Relaxed structures from a DFT study of interstitial H near the interface of SiO2 on Si0.75Ge0.25(001) strained to Si

They can include metastable forms and reference structures, such as a clean host or a free molecule. Learned potentials proposed many of the starting structures, and made any amorphous part.

A periodic cell (Ge40H13O138Si226, charge -1), relaxed in HSE06:
417
Lattice="10.8886 10.8886 0 -10.8886 10.8886 0 0.5327 0.1803 30.2467" pbc="T T T"
O -8.076 8.181 0.205
O 2.811 8.211 0.182
O -2.345 13.537 0.248
O -2.558 2.718 0.282
Si -3.811 12.745 0.37
Si 1.637 7.131 0.625
Si -6.951 9.306 0.642
Si 4.423 15.024 0.639
Si 1.658 17.978 0.617
Si 3.941 9.319 0.656
Si -9.607 12.15 0.716
Si 1.298 12.172 0.742
Si -6.498 15.04 0.681
Si -3.415 7.414 0.792
Si -1.78 9.209 0.802
Si 7.254 12.46 0.78
Si -3.425 18.248 0.794
Si -1.74 19.985 0.763
Si -1.445 3.792 0.863
Si -1.348 14.658 0.863
Si 2.8 5.455 1.869
Si 2.831 16.308 1.866
Si -2.563 5.544 1.99
Si -5.293 8.226 1.962
Si 0.066 8.25 1.973
Si 5.588 8.196 1.96
Si -8.054 10.926 1.979
Si 2.83 10.92 1.999
Si -2.74 11.029 1.973
Si -2.547 16.384 1.977
Si 0.092 19.083 1.984
Si 8.3 10.85 2.103
Si -5.209 13.658 2.054
Si 5.686 13.665 2.063
Si 0.067 2.616 2.18
Si 0.088 13.488 2.238
Si 1.512 4.081 3.325
Si -6.673 6.794 3.262
Si 4.2 6.788 3.278
Si -9.41 9.55 3.343
Si -6.666 12.301 3.326
Si 4.218 12.3 3.332
Si 1.539 14.955 3.343
Si -3.885 4.16 3.403
Si -1.183 6.829 3.384
Si 6.862 9.549 3.411
Si -3.991 9.611 3.362
Si 1.468 9.554 3.36
Si -3.89 15.025 3.393
Si -1.19 17.685 3.383
Si -1.323 12.147 3.477
Si 9.623 12.177 3.516
Ge -5.349 5.461 4.746
Si -8.013 8.175 4.663
Si -2.598 8.218 4.694
Si 2.871 8.182 4.671
Si -8.008 13.65 4.713
Si 2.896 13.649 4.739
Ge -5.343 16.339 4.736
Si -2.586 19.072 4.716
Si -2.573 2.762 4.781
Ge 0.143 5.421 4.756
Ge 0.103 10.843 4.819
Ge -5.367 10.908 4.772
Ge 5.518 10.917 4.786
Si -2.567 13.641 4.772
Ge 0.155 16.298 4.761
Ge 0.131 21.713 4.834
Ge 1.538 6.833 6.136
Ge -3.937 6.858 6.137
Si -6.723 9.512 6.131
Si 4.16 9.513 6.14
Ge 1.51 12.281 6.146
Si -6.689 14.974 6.147
Ge -3.947 17.73 6.149
Ge 1.54 17.723 6.133
Si -1.221 4.069 6.173
Si -1.274 9.487 6.18
Ge -9.369 12.288 6.15
Ge -3.96 12.302 6.166
Ge 6.936 12.302 6.177
Si -1.223 14.948 6.169
Si 4.209 14.978 6.163
Si -1.271 20.37 6.184
Si -2.582 5.437 7.513
Si 2.878 5.446 7.539
Si -5.346 8.203 7.524
Si 0.112 8.161 7.525
Si 5.544 8.204 7.528
Si -8.038 10.874 7.526
Si -2.594 10.889 7.537
Si 2.846 10.878 7.529
Si 8.3 10.886 7.543
Si -5.338 13.652 7.542
Si -2.577 16.318 7.515
Si 2.877 16.338 7.545
Si 0.117 19.047 7.529
Si 0.124 2.733 7.555
Si 0.125 13.622 7.555
Si 5.557 13.653 7.553
Si 1.519 4.07 8.886
Si -1.238 6.799 8.872
Si 4.204 6.838 8.903
Si -3.968 9.538 8.886
Si 1.482 9.513 8.877
Si 6.922 9.538 8.89
Si -6.703 12.277 8.86
Si -1.255 12.265 8.906
Si 4.185 12.277 8.862
Si 9.637 12.266 8.91
Si -3.934 14.972 8.888
Si 1.518 14.959 8.888
Si 6.961 14.976 8.894
Si -1.239 17.686 8.872
Si 4.206 17.729 8.905
Si 1.484 20.404 8.877
Si -2.594 8.164 10.214
Si -2.592 19.052 10.217
Ge 0.12 5.412 10.26
Si 2.847 8.201 10.273
Ge -5.361 10.918 10.259
Ge 0.109 10.864 10.278
Ge 5.529 10.919 10.261
Si -8.006 13.627 10.265
Si -2.592 13.636 10.288
Si 2.883 13.629 10.267
Si 8.3 13.637 10.293
Ge -5.309 16.332 10.276
Ge 0.119 16.301 10.262
Ge 5.578 16.333 10.279
Si 2.847 19.091 10.274
Ge 0.111 21.752 10.281
Si -1.289 9.477 11.63
Si 9.601 9.478 11.632
Si -1.23 4.07 11.69
Ge -3.913 6.833 11.691
Ge 1.513 6.794 11.675
Si -6.725 9.576 11.667
Si 4.164 9.574 11.667
Ge -9.355 12.258 11.67
Ge -4 12.308 11.702
Ge 1.532 12.257 11.668
Ge 6.89 12.308 11.706
Si -6.666 14.96 11.676
Si -1.233 14.958 11.687
Si 4.223 14.96 11.678
Ge -3.913 17.72 11.69
Ge 1.512 17.684 11.676
Si 0.148 2.72 13.032
Si 0.045 8.114 13.004
Si -5.342 8.24 12.984
Si 5.548 8.239 12.983
Si -2.66 10.82 12.976
Si 8.231 10.82 12.981
Si 0.146 13.608 13.029
Si 0.045 19.004 13.007
Si -2.554 5.429 13.085
Si 2.917 5.426 13.06
Si -8.03 10.903 13.126
Si 2.858 10.903 13.124
Si -2.554 16.317 13.085
Si 2.916 16.315 13.06
Si -5.361 13.678 13.157
Si 5.528 13.678 13.159
Si -1.277 12.178 14.234
Si 9.614 12.179 14.238
Si 1.424 9.438 14.31
Si 1.424 20.328 14.312
Si 1.555 4.048 14.391
Si 4.263 6.889 14.358
Si -4.013 9.527 14.409
Si 6.876 9.524 14.411
Si 1.553 14.936 14.389
Si 4.26 17.778 14.357
Si -1.249 6.804 14.482
Si 4.173 12.309 14.55
Si -3.913 15.023 14.488
Si 6.976 15.023 14.489
Si -1.25 17.692 14.483
Si -6.715 12.31 14.551
Si 0.008 10.759 15.576
Si 10.897 10.758 15.583
Si 2.808 8.159 15.695
Si -2.514 13.535 15.677
Si 8.374 13.535 15.68
Si 2.807 19.049 15.696
Ge 0.204 5.41 15.786
Ge -5.121 5.749 15.828
Ge 5.77 5.748 15.831
Si -2.633 8.216 15.79
Si 8.253 8.212 15.795
Ge 0.203 16.298 15.786
Si 3.011 2.97 15.938
Ge -5.311 10.916 15.888
Ge 5.576 10.914 15.887
Si 3.009 13.858 15.935
O 1.061 0.881 16.325
O 1.062 11.779 16.306
Si -0.816 3.623 16.953
Si -0.818 14.512 16.953
Si 4.202 4.605 17.065
Si 1.809 6.571 17.1
Si -6.925 9.613 17.089
Si 3.963 9.611 17.09
Si -1.483 9.757 17.069
Si 9.404 9.752 17.07
Si -3.593 12.055 17.128
Si 7.295 12.051 17.127
Si 4.199 15.493 17.061
Si 1.808 17.46 17.1
Si 0.801 2.019 17.447
O 2.308 2.632 17.439
Si 0.8 12.905 17.439
O 2.306 13.519 17.436
Ge -3.958 7.181 17.495
Ge 6.932 7.177 17.506
O 3.021 5.606 17.63
O -2.523 10.911 17.624
O 8.366 10.908 17.624
O 3.019 16.493 17.629
H -7.857 10.541 17.784
H 3.03 10.539 17.782
H -1.257 4.007 18.305
O -5.87 14.874 18.329
H -1.266 14.895 18.302
O 5.014 14.869 18.324
O 1.091 7.215 18.409
O -0.903 8.963 18.382
O -4.085 12.916 18.423
O 6.798 12.909 18.422
O 1.088 18.1 18.411
O -0.904 19.849 18.385
Si -5.551 8.571 18.617
Si 5.336 8.568 18.619
O 0.305 1.264 18.787
O 0.302 12.132 18.769
O -3.349 4.475 19.131
Si -0.263 7.681 19.144
Si -4.576 14.301 19.095
Si 6.311 14.299 19.086
Si -0.263 18.568 19.148
O -1.303 6.427 19.181
O -3.35 15.368 19.156
O -1.304 17.315 19.195
Si -2.88 6.024 19.368
Si -2.881 16.916 19.392
O -4.959 9.862 19.46
O 5.93 9.86 19.459
O -6.127 7.544 19.768
O 4.761 7.545 19.773
Si 0.024 1.268 20.372
Si 0.029 12.15 20.355
O 0.155 8.163 20.627
O -5.064 13.999 20.588
O 5.829 14.004 20.582
O 0.159 19.053 20.63
O -1.557 12.091 20.728
O 9.325 12.093 20.739
O 0.658 2.627 20.935
O 0.668 13.516 20.896
O -3.141 6.312 20.955
Si -5.248 10.419 20.957
Si 5.634 10.422 20.953
O -10.197 10.8 20.97
O 0.697 10.798 20.961
O -6.245 11.683 21.018
O 4.64 11.689 21.003
O -3.13 17.209 20.983
O -7.643 13.861 21.246
O 3.252 13.873 21.243
Si -6.311 7.679 21.376
Si 4.576 7.683 21.381
Si -6.183 13.239 21.46
Si 4.709 13.242 21.452
Si 0.042 9.454 21.591
O -3.848 10.908 21.566
O 7.033 10.911 21.568
O 1.587 15.871 21.647
Si 0.036 20.343 21.594
O 1.598 4.979 21.669
O 3.059 7.266 21.737
O 3.058 18.158 21.728
Si 1.782 3.36 21.822
O -5.949 9.209 21.783
O 4.93 9.217 21.783
O -1.538 9.724 21.836
O 9.342 9.719 21.83
Si 8.588 11.149 21.842
Si -2.293 11.153 21.839
Si 1.778 14.252 21.798
O -5.342 6.694 22.2
O 5.55 6.707 22.209
Si -3.854 6.107 22.399
Si -3.854 17.007 22.425
Si 2.347 6.087 22.58
Si 2.336 16.976 22.561
O -3.905 4.551 22.859
O -3.912 15.45 22.877
O 0.777 9.171 22.989
O -5.683 13.428 22.986
O 5.218 13.416 22.978
O 0.764 20.061 22.995
O 1.537 2.829 23.321
O -2.14 11.844 23.279
O 8.741 11.826 23.29
O 1.515 13.714 23.292
O 3.473 16.139 23.348
O 3.483 5.261 23.376
O -3.13 6.942 23.578
O -3.149 17.842 23.618
O 1.36 6.724 23.676
O 1.353 17.611 23.663
Si -4.691 14.389 23.833
Si 6.207 14.383 23.82
H 1.954 14.116 24.047
H 1.97 3.247 24.071
Si 0.676 8.094 24.185
Si 0.669 18.977 24.185
O -0.849 7.762 24.505
O -0.855 18.646 24.515
Si -2.8 12.089 24.726
Si 8.1 12.096 24.739
O -3.687 13.439 24.658
O 7.214 13.446 24.659
Si 3.926 5.116 24.914
Si -2.284 7.214 24.93
O -5.553 15.231 24.909
O 5.333 15.232 24.884
Si 3.911 15.982 24.883
Si -2.29 18.115 24.964
O -3.707 10.791 25.122
O 7.194 10.813 25.177
O 1.38 8.68 25.492
O 2.741 15.057 25.523
O 1.377 19.559 25.492
O 2.745 4.215 25.569
O 4.068 6.57 25.58
O 4.017 17.424 25.577
O -2.136 5.818 25.749
O 9.337 12.346 25.745
O -1.581 12.339 25.751
O -2.14 16.724 25.788
O -2.948 8.359 25.865
O 7.961 8.384 25.909
O -5.467 8.78 25.861
O 5.447 8.829 25.976
Si -4.04 9.533 26.1
H -8.052 10.634 26.12
H 2.856 10.626 26.125
Si 6.884 9.566 26.175
O 0.781 2.684 26.426
O 0.749 13.583 26.403
Si -6.352 7.648 26.63
Si 4.549 7.661 26.677
Si -8.736 9.459 26.671
Si 2.153 9.462 26.677
Si 2.025 14.463 26.847
Si -0.718 2.237 26.883
Si 2.057 3.566 26.884
Si -0.744 13.127 26.882
O -1.517 3.613 27.219
Si -1.9 5.194 27.226
O -1.535 14.506 27.226
O -7.632 8.408 27.264
O 3.243 8.403 27.283
Si -1.918 16.084 27.263
O -4.059 10.135 27.594
O -7.735 13.517 27.593
O 3.113 13.538 27.594
O -5.478 6.838 27.738
O 6.916 10.201 27.67
O 5.305 15.048 27.654
O -5.592 15.052 27.692
O 5.399 6.838 27.787
O 1.093 9.97 27.785
O 1.626 15.707 27.78
O 1.094 20.844 27.791
O 1.636 4.778 27.852
O -0.687 6.03 27.923
O -3.274 5.372 28.048
O 5.356 12.348 27.995
O -0.708 16.909 27.982
O -0.547 12.068 28.089
O 10.343 12.061 28.099
O -5.516 12.338 28.077
O -3.287 16.282 28.081
Si -6.3 13.727 28.323
Si 4.568 13.731 28.264
Si 6.033 16.347 28.325
Si -4.867 16.341 28.375
Si -4.759 11.052 28.729
Si 6.149 11.141 28.744
Si 0.588 5.544 28.808
Si 0.139 10.78 28.815
Si 11.017 10.759 28.811
Si 0.614 16.442 28.802
O 9.915 9.735 29.425
O -0.941 9.755 29.448
O 1.387 6.744 29.531
O -5.857 10.141 29.502
O 1.423 17.656 29.493
H -3.161 7.327 29.609
O 5.111 10.215 29.569
H -3.923 13.835 29.58
H -3.177 18.208 29.606
O -3.62 11.535 29.745
O 7.217 11.855 29.713
O 4.423 14.044 29.844
O 0.012 4.486 29.871
O -6.56 14.091 29.88
O 0.152 15.389 29.915
O 5.775 16.272 29.928
H 2.342 2.362 29.957
O 5.745 5.41 29.974
H 2.403 13.312 30.046
O -9.953 11.227 30.124
O 0.99 11.279 30.087
